Relaxed structures: amorphous Zr50Nb40Bi10 oxide

A learned potential made each cell by melting and quenching, and DFT then relaxed it at 0 K.

A cell of the glass, with its volume free (Bi3Nb13O69Zr16), relaxed in r2SCAN+rVV10:
101
Lattice="11.0393 0 0 0 11.0393 0 0 0 11.0393" pbc="T T T"
Nb 10.171 4.77 0.216
O 3.085 6.143 0.219
O 3.819 9.13 0.257
O 6.46 10.691 0.254
O 8.161 8.244 0.402
O 7.902 4.97 0.675
O 0.417 1.427 0.951
Nb 9.608 1.601 1.063
O 3.185 3.915 1.314
O 10.97 6 1.278
O 5.384 2.249 1.508
O 9.407 10.452 1.504
O 7.735 1.696 1.653
Zr 6.674 7.715 1.789
O 9.801 3.604 1.852
O 1.755 10.078 1.888
Nb 6.157 0.435 1.973
Bi 0.196 8.084 2.129
Nb 3.285 5.778 2.207
Zr 3.563 9.195 2.226
O 4.618 7.122 2.398
O 2.218 7.516 2.436
O 5.688 9.409 2.374
Bi 7.703 3.973 2.55
O 4.297 0.416 2.64
Nb 3.975 2.591 2.741
Zr 0.935 0.64 2.756
O 2.212 2.143 2.984
O 7.231 6.197 3.025
O 8.268 8.51 2.99
O 10 1.134 3.093
O 4.581 4.548 3.23
O 1.909 5.114 3.367
O 7.087 0.134 3.6
Zr 8.945 10.378 3.691
O 10.586 6.936 3.926
O 0.134 9.677 3.925
O 9.207 4.734 4.235
O 3.017 9.662 4.318
O 4.617 2.404 4.535
Zr 0.314 5.161 4.479
Zr 8.445 7.061 4.458
O 0.993 0.773 4.955
Zr 5.036 4.254 5.307
O 8.839 8.936 5.343
Nb 1.393 9.921 5.375
Bi 4.741 10.44 5.432
O 9.165 0.239 5.53
O 7.012 4.458 5.567
O 3.879 5.759 5.703
O 6.781 7.225 5.733
O 10.768 3.462 5.754
Nb 8.805 4.201 6.099
O 1.189 5.486 6.259
O 9.269 6.226 6.267
Zr 10.629 1.398 6.425
O 1.499 8.294 6.434
O 4.397 8.485 6.365
O 2.993 10.945 6.556
O 8.577 2.479 6.726
O 6.718 9.817 6.999
Nb 8.635 9.949 6.996
O 0.412 10.491 6.992
Zr 2.763 6.645 7.086
O 1.91 2.392 7.237
O 4.983 3.301 7.173
Nb 5.893 7.745 7.273
Zr 0.761 4.079 7.828
O 9.783 8.556 7.752
O 9.3 0.416 7.893
O 9.699 4.568 7.911
Nb 2.783 0.997 8.175
O 4.772 6.502 8.164
Nb 9.54 6.626 8.165
O 4.727 0.743 8.315
O 10.788 2.305 8.281
O 2.535 5.019 8.44
O 7.492 6.898 8.416
O 0.301 6.759 8.488
Zr 0.824 9.004 8.475
Nb 5.435 2.817 8.844
O 7.212 3.849 8.804
O 2.566 7.994 8.789
Zr 8.794 2.223 8.897
O 5.332 8.823 8.965
O 7.991 9.747 9.136
O 1.86 10.789 9.122
O 6.85 1.489 9.166
Zr 6.163 10.573 9.33
O 3.448 2.439 9.523
O 5.068 4.343 10.026
Zr 6.982 5.543 9.991
O 9.213 5.919 9.975
Zr 4.082 7.643 10.111
O 0.727 4.28 10.18
O 10.741 9.067 10.231
O 9.116 0.661 10.432
Zr 2.877 4.259 10.36
O 9.423 3.028 10.602
Nb 9.081 9.701 10.771
O 5.858 6.892 11.012

A cell of the glass, with its volume free (Bi3Nb13O69Zr16), relaxed in r2SCAN+rVV10:
101
Lattice="11.0619 0 0 0 11.0619 0 0 0 11.0619" pbc="T T T"
O 4.259 5.712 0.143
O 0.272 9.871 0.196
Nb 8.337 6.319 0.301
O 8.866 9.66 0.283
Bi 6.428 10.124 0.25
Zr 5.256 3.952 0.397
Zr 0.554 5.543 0.418
O 9.689 4.809 0.484
O 1.691 3.727 0.59
O 4.776 0.313 0.797
O 9.78 1.258 0.761
O 7.144 4.862 0.816
Zr 8.411 3.094 0.913
Zr 3.794 7.539 0.854
O 2.808 9.537 1.051
O 6.583 2.369 1.183
O 1.802 6.92 1.228
O 5.498 8.528 1.468
Zr 10.014 10.506 1.764
O 8.293 7.04 1.978
O 4.421 3.395 2.17
O 6.991 10.912 2.197
Zr 5.252 1.334 2.383
O 3.006 1.415 2.473
Zr 2.349 3.434 2.524
O 0.544 5.016 2.524
Nb 2.684 10.603 2.586
O 9.242 3.163 2.676
O 0.732 10.94 2.746
O 3.821 7.207 2.911
O 10.864 7.612 3.129
O 8.756 9.313 3.211
Zr 1.762 6.828 3.312
O 4.469 10.443 3.304
O 9.494 0.571 3.467
O 0.84 2.548 3.583
Zr 5.273 8.481 3.578
O 2.162 8.978 3.633
Nb 9.16 7.464 3.734
Nb 10.401 4.068 3.8
O 2.639 5.034 3.85
O 9.267 5.524 4.035
O 6.657 1.415 4.112
Nb 7.741 10.837 4.08
O 6.693 7.042 4.175
Zr 0.15 0.828 4.596
O 2.364 0.177 4.776
O 7.161 4.03 4.844
O 6.454 9.663 4.947
O 9.844 2.665 5.147
O 4.156 8.601 5.34
O 3.204 2.986 5.439
O 0.466 4.698 5.41
Nb 6.421 5.611 5.391
O 1.609 7.238 5.374
O 9.206 7.67 5.597
Nb 2.014 9.161 5.576
O 0.339 9.911 5.569
O 4.656 5.412 5.702
O 8.324 0.353 5.776
Zr 7.719 2.281 5.784
Zr 2.573 5.047 5.961
Nb 2.938 1.393 6.229
O 4.797 0.802 6.31
O 0.914 1.565 6.412
Zr 5.083 9.877 6.586
Zr 10.874 3.376 6.948
O 7.201 6.03 7.049
O 2.966 10.017 7.068
Bi 10.439 6.97 7.167
O 6.431 2.949 7.298
O 8.973 2.527 7.425
O 2.823 6.59 7.396
O 1.701 4.018 7.491
O 9.68 4.991 7.531
O 6.3 8.916 7.858
O 3.161 1.829 8.151
Zr 7.976 3.891 8.533
O 9.021 8.101 8.454
Nb 6.987 7.31 8.61
Nb 5.095 2.241 8.681
O 3.89 4.366 8.661
O 5.324 6.616 8.873
O 5.673 0.613 9.004
O 0.091 2.959 9.021
Nb 3.418 6.149 9.044
O 0.584 8.79 8.95
O 9.904 10.951 9.135
O 8.029 5.702 9.45
Zr 2.147 3.229 9.499
O 6.313 3.441 9.718
O 1.683 5.423 9.778
Nb 10.029 8.968 9.923
Nb 10.457 1.395 9.995
O 8.838 2.704 10.008
O 3.258 7.957 9.977
Bi 2.117 10.015 9.974
O 1.273 1.218 10.251
O 4.036 2.634 10.406
O 7.234 7.737 10.495
O 10.171 7.177 10.827

A cell of the glass, with its volume free (Bi3Nb13O69Zr16), relaxed in r2SCAN+rVV10:
101
Lattice="10.9284 0 0 0 10.9284 0 0 0 10.9284" pbc="T T T"
O 9.613 8.638 0.021
O 8.173 0.067 0.23
O 4.532 1.766 0.261
O 7.991 3.489 0.427
O 5.964 6.61 0.42
Nb 9.328 4.776 0.786
O 5.22 4.27 0.966
Zr 8.031 7.693 1.047
O 3.685 8.94 1.145
Zr 9.983 10.41 1.146
O 9.998 1.634 1.282
O 1.028 9.763 1.365
Bi 3.103 2.912 1.517
O 7.71 5.596 1.898
O 5.804 10.529 1.901
O 9.796 6.555 1.974
Nb 5.759 5.838 2.303
O 8.73 9.212 2.316
O 2.456 1.013 2.4
O 9.975 4.121 2.457
O 6.396 7.845 2.496
Bi 0.948 6.77 2.639
O 7.882 1.333 2.651
Zr 4.597 8.864 2.828
O 2.194 4.808 2.967
O 4.196 6.803 3.071
O 10.407 0.032 3.22
Nb 1.519 10.598 3.21
Zr 9.652 2.253 3.334
O 4.746 4.328 3.378
Nb 6.667 0.341 3.504
O 2.742 9.251 3.669
O 0.313 8.604 3.806
Zr 8.845 5.543 3.859
O 8.136 3.611 4.102
O 6.689 5.729 4.105
O 5.829 1.913 4.192
O 10.862 5.832 4.335
Nb 9.431 9.263 4.266
O 0.413 2.486 4.355
Nb 3.256 5.407 4.405
O 5.02 10.414 4.496
O 8.677 7.604 4.556
O 7.796 10.286 4.626
O 2.239 6.947 4.837
Zr 6.183 3.892 4.929
O 3.062 1.705 5.027
O 1.33 10.778 5.127
O 9.114 1.579 5.568
Nb 4.623 1.042 5.736
Zr 1.361 8.664 5.712
O 2.227 4.475 5.849
O 4.687 5.292 5.772
Zr 1.268 1.864 5.997
O 10.159 9.512 6.012
O 9.135 5.359 6.088
O 4.87 2.888 6.322
Zr 0.284 5.443 6.316
O 6.51 0.837 6.61
O 7.297 3.555 6.739
O 3.02 8.939 6.822
Bi 7.691 8.48 6.882
Nb 8.073 1.738 7.019
O 0.57 7.294 6.986
O 0.197 3.398 7.152
O 3.873 0.438 7.382
Zr 3.765 4.304 7.403
O 0.51 0.583 7.466
O 2.389 2.566 7.871
Zr 8.369 4.87 7.934
O 5.723 8.667 7.941
O 7.374 6.687 7.966
O 8.658 0.371 8.306
O 9.23 8.663 8.32
Nb 4.045 9.479 8.262
O 10.347 5.422 8.425
O 4.496 5.815 8.43
Nb 10.392 10.374 8.419
O 8.885 2.918 8.595
O 1.992 5.039 8.629
Nb 0.905 3.676 8.948
O 4.677 3.16 9.004
O 0.703 9.052 9.087
Zr 3.459 1.452 9.365
O 6.728 4.773 9.42
Zr 5.73 6.91 9.356
O 5.192 10.828 9.412
Zr 10.488 7.335 9.455
O 3.785 8.104 9.552
O 2.725 10.48 9.575
O 10.538 0.38 10.082
O 6.856 1.697 10.071
Zr 8.981 1.838 10.371
O 2.035 2.654 10.36
Nb 5.985 3.384 10.406
O 10.54 3.839 10.539
O 8.892 6.229 10.47
O 6.728 8.939 10.626
O 1.085 7.114 10.77
Zr 2.177 8.84 10.752
Nb 6.31 10.72 10.903

A cell of the glass, with its volume free (Bi4Nb12O68Zr16), relaxed in r2SCAN+rVV10:
100
Lattice="11.0559 0 0 0 11.0559 0 0 0 11.0559" pbc="T T T"
O 3.284 6.946 0.045
O 8.772 2.818 0.079
O 1.157 3.673 0.345
O 4.281 10.619 0.278
O 6.259 1.389 0.363
O 0.575 6.553 0.865
O 3.709 2.333 0.962
Bi 7.273 7.822 0.98
O 2.152 9.032 1
Nb 1.831 2.163 1.101
O 6.126 4.208 1.241
O 9.158 6.884 1.199
Zr 9.873 10.686 1.195
O 0.574 0.644 1.636
Nb 4.789 0.766 1.557
Zr 7.503 2.678 1.552
Nb 2.992 7.331 1.876
O 8.104 9.786 1.871
O 2.951 5.393 2.194
O 4.862 7.343 2.331
O 10.845 9.369 2.481
O 8.84 1.155 2.579
Zr 10.656 7.266 2.598
O 2.919 0.779 2.714
Zr 1.706 10.15 2.689
O 5.488 10.257 2.71
O 6.176 1.563 2.817
O 1.261 2.991 2.861
O 8.415 3.684 3.17
O 7.225 6.141 3.184
O 1.494 7.11 3.226
Bi 5.285 5.268 3.341
O 3.146 8.902 3.326
Zr 7.335 10.901 3.462
O 10.627 5.371 3.638
Zr 1.652 4.997 3.773
O 9.306 7.507 4.096
Zr 4.994 8.752 4.13
O 3.39 3.371 4.245
Nb 9.012 2.337 4.438
Zr 8.668 5.555 4.417
Zr 1.763 1.888 4.491
O 6.987 9.19 4.586
O 1.317 10.788 4.669
O 9.226 10.45 4.905
O 7.625 1.374 5.017
O 10.685 1.583 4.978
O 5.002 6.89 4.967
O 5.952 3.986 5.221
O 2.548 5.803 5.367
O 1.131 3.611 5.555
O 4.542 10.054 5.575
O 8.777 3.784 5.712
Zr 8.575 8.528 5.699
O 3.315 1.363 5.78
Nb 4.422 3 5.859
Nb 10.799 10.71 5.938
O 10.758 8.841 6.139
O 7.998 6.585 6.16
Nb 3.192 10.61 6.74
O 0.182 6.138 6.791
Zr 4.345 6.343 6.821
O 2.382 8.941 6.772
O 3.581 4.167 7.009
Nb 1.533 4.887 6.957
O 1.264 0.49 7.113
O 5.65 2.16 7.066
Zr 7.157 3.669 7.149
O 5.917 5.269 7.541
O 7.987 8.862 7.621
Zr 0.923 7.85 7.703
O 2.592 6.511 7.846
O 5.407 7.711 7.797
O 9.974 10.768 7.755
Zr 7.175 6.862 8.236
O 8.068 2.171 8.315
O 8.284 4.842 8.367
O 3.941 10.825 8.365
O 10.869 2.306 8.58
O 10.103 7.941 8.632
O 1.317 4.412 8.729
Nb 0.548 0.639 9.042
Bi 6.271 1.08 9.144
O 1.202 9.77 9.086
Nb 9.072 9.636 9.2
O 6.113 3.326 9.427
Zr 9.41 3.424 9.372
O 1.036 7.152 9.666
O 7.546 10.352 9.874
O 8.173 7.716 9.983
O 10.125 5.268 10.09
Bi 3.099 9.15 10.069
O 10.078 0.268 10.231
O 3.642 4.523 10.225
O 6.186 6.22 10.152
O 1.721 1.169 10.392
Nb 5.433 4.591 10.535
Zr 1.843 5.395 10.461
Nb 10.251 7.05 10.456
O 9.982 9.067 10.961

A cell of the glass, with its volume free (Bi3Nb13O69Zr16), relaxed in r2SCAN+rVV10:
101
Lattice="11.0141 0 0 0 11.0141 0 0 0 11.0141" pbc="T T T"
O 9.056 4.494 0.085
O 3.758 1.406 0.198
O 8.613 1.862 0.329
O 7.055 6.666 0.317
O 9.584 10.343 0.381
O 3.233 4.198 0.64
Nb 4.782 3.197 0.7
O 1.717 6.667 0.65
O 9.708 7.607 0.739
O 4.205 9.969 0.736
O 1.245 0.957 0.79
Zr 1.281 4.599 0.795
Nb 8.738 5.97 1.042
Nb 7.982 0.408 1.201
Zr 5.667 7.864 1.344
O 1.313 9.224 1.257
O 10.691 5.582 1.763
Zr 0.011 10.697 1.836
Zr 3.037 0.488 1.918
O 5.928 3.736 2.009
O 3.702 7.841 1.974
O 6.313 0.767 2.076
Zr 0.459 7.517 2.2
O 6.742 9.274 2.204
O 1.163 3.56 2.518
O 3.683 2.291 2.578
O 9.11 0.229 2.797
O 8.278 5.569 2.826
O 5.622 6.483 2.798
O 10.497 9.095 3.106
O 1.459 0.259 3.237
O 3.172 5.361 3.36
O 3.932 10.67 3.563
Nb 3.734 7.084 3.746
Zr 5.932 10.38 3.704
Bi 10.316 4.392 3.827
Bi 6.507 4.786 3.812
O 1.979 8.117 3.79
Zr 2.643 3.442 3.925
O 0.117 6.476 4.051
O 8.437 2.632 4.437
O 5.064 8.524 4.512
Zr 9.359 9.943 4.674
O 7.494 9.177 4.751
O 1.055 4.027 5.142
Zr 2.316 10.808 5.091
O 5.123 6.177 5.18
O 6.474 0.678 5.289
O 2.634 1.791 5.366
O 0.266 0.234 5.497
Nb 0.789 7.611 5.489
O 3.863 4.008 5.675
O 2.789 6.817 5.659
O 10.162 8.506 5.716
O 9.684 4.893 5.949
O 7.538 6.533 5.905
Nb 6.301 7.871 5.91
Nb 7.907 1.939 6.001
O 8.957 0.232 6.221
O 4.091 10.544 6.159
O 1.727 9.18 6.334
O 7.021 3.58 6.568
Nb 3.965 5.761 6.712
O 0.617 6.629 7.018
Nb 5.586 0.008 7.103
Nb 2.959 2.781 7.072
Zr 0.377 4.588 7.055
O 6.516 9.371 7.135
Nb 10.69 0.805 7.241
O 4.689 1.934 7.161
O 9.44 2.368 7.293
O 0.984 2.597 7.423
Zr 8.269 5.069 7.405
O 5.102 7.211 7.471
O 2.487 4.734 7.563
O 1.69 0.355 7.771
O 6.929 1.224 7.878
O 5.182 4.813 7.99
O 10.546 10.037 8.043
Nb 1.486 9.414 8.356
O 10.03 4.714 8.537
Zr 5.942 2.966 8.602
O 7.608 6.524 8.658
O 2.72 8.077 8.819
O 4.759 10.662 8.881
O 3.156 2.549 8.978
O 7.762 3.675 8.969
O 10.654 1.262 9.301
Zr 5.833 6.252 9.447
Zr 9.572 3.003 9.71
O 0.467 8.381 9.733
Zr 1.645 1.431 9.817
Bi 9.451 8.852 9.856
O 2.167 10.331 9.938
O 5.914 1.933 10.428
O 0.6 3.354 10.412
O 5.497 4.395 10.367
O 4.696 7.564 10.519
Nb 5.226 0.089 10.571
O 6.969 10.419 10.773
Zr 2.664 8.346 10.89

A cell of the glass, with its volume free (Bi3Nb13O69Zr16), relaxed in r2SCAN+rVV10:
101
Lattice="11.1328 0 0 0 11.1328 0 0 0 11.1328" pbc="T T T"
O 0.407 0.614 0.19
Zr 5.666 0.758 0.153
O 1.392 3.646 0.23
O 5.607 2.926 0.423
O 4.419 10.344 0.713
Zr 2.514 0.038 0.794
Zr 9.358 1.147 0.8
Zr 3.423 3.285 0.782
O 10.496 5.223 0.783
O 10.804 9.085 0.783
O 8.098 4.174 0.945
O 7.397 0.959 1.015
Bi 4.463 8.195 1.216
O 2.413 9.071 1.6
O 3.967 1.456 1.663
Nb 8.868 6.172 1.696
Nb 6.433 4.033 1.77
O 4.544 4.703 1.946
O 8.229 8.229 1.93
Zr 0.359 4.023 2.077
O 6.859 5.964 2.217
O 10.427 2.307 2.334
Nb 9.771 9.036 2.438
O 9.692 10.952 2.355
O 1.632 0.69 2.465
O 2.411 3.445 2.544
O 10.44 7.187 2.655
O 3.168 7.105 3
O 9.687 4.715 3.083
O 6.881 3.185 3.389
Nb 2.31 8.756 3.478
O 0.509 9.715 3.604
O 3.416 10.318 3.594
Zr 3.108 1.501 3.742
Zr 3.279 5.038 3.668
O 1.063 5.21 3.664
O 5.635 8.47 3.66
Zr 11.13 0.851 3.786
O 5.266 0.946 4.115
Nb 6.541 6.9 4.136
O 8.43 6.474 4.2
Zr 8.853 3.319 4.433
O 5.323 5.603 4.422
O 9.403 9.164 4.467
O 1.297 2.117 4.565
O 3.947 3.259 4.582
Zr 10.503 6.145 4.593
O 9.51 1.547 4.733
O 1.025 7.688 4.769
O 7.047 10.216 5.118
Zr 4.945 10.28 5.06
Zr 5.676 2.525 5.327
O 3.313 8.606 5.356
O 10.064 4.443 5.624
O 2.997 5.728 5.579
Nb 11.1 9.29 5.591
O 0.854 10.944 5.732
O 3.493 0.664 5.771
O 7.469 3.403 5.906
O 6.918 7.649 5.972
Nb 8.073 9.105 6.078
O 9.866 7.681 6.347
Nb 2.464 7.245 6.39
O 0.705 6.102 6.732
O 9.763 10.245 6.711
O 6.285 1.102 6.751
Bi 0.836 3.825 6.828
O 1.079 8.65 7.124
O 4.846 9.959 7.174
O 5.263 3.343 7.34
Bi 2.284 11.07 7.393
O 9.272 1.859 7.493
O 7.695 9.934 7.823
Zr 7.343 2.721 7.879
O 2.085 2.031 8.043
O 2.591 4.576 8.07
O 3.4 7.171 8.05
Nb 10.743 7.161 8.103
Nb 9.259 0.226 8.309
Nb 5.988 10.915 8.32
O 9.492 5.995 8.576
O 0.075 0.37 8.727
Zr 3.835 2.996 8.653
O 11.057 3.764 8.789
O 7.57 1.035 9.049
O 10.358 8.78 9.035
O 5.019 1.303 9.212
O 7.726 3.981 9.292
Nb 2.789 6.034 9.444
O 0.992 6.542 9.405
Zr 0.754 2.233 9.931
O 6.085 10.24 10.025
O 3.838 4.413 10.16
Zr 9.38 4.615 10.159
O 1.903 9.992 10.204
Nb 0.059 9.961 10.313
O 9.357 10.928 10.303
O 2.799 1.717 10.53
O 9.957 2.637 10.702
O 3.43 6.996 10.88
O 8.586 6.464 11.074
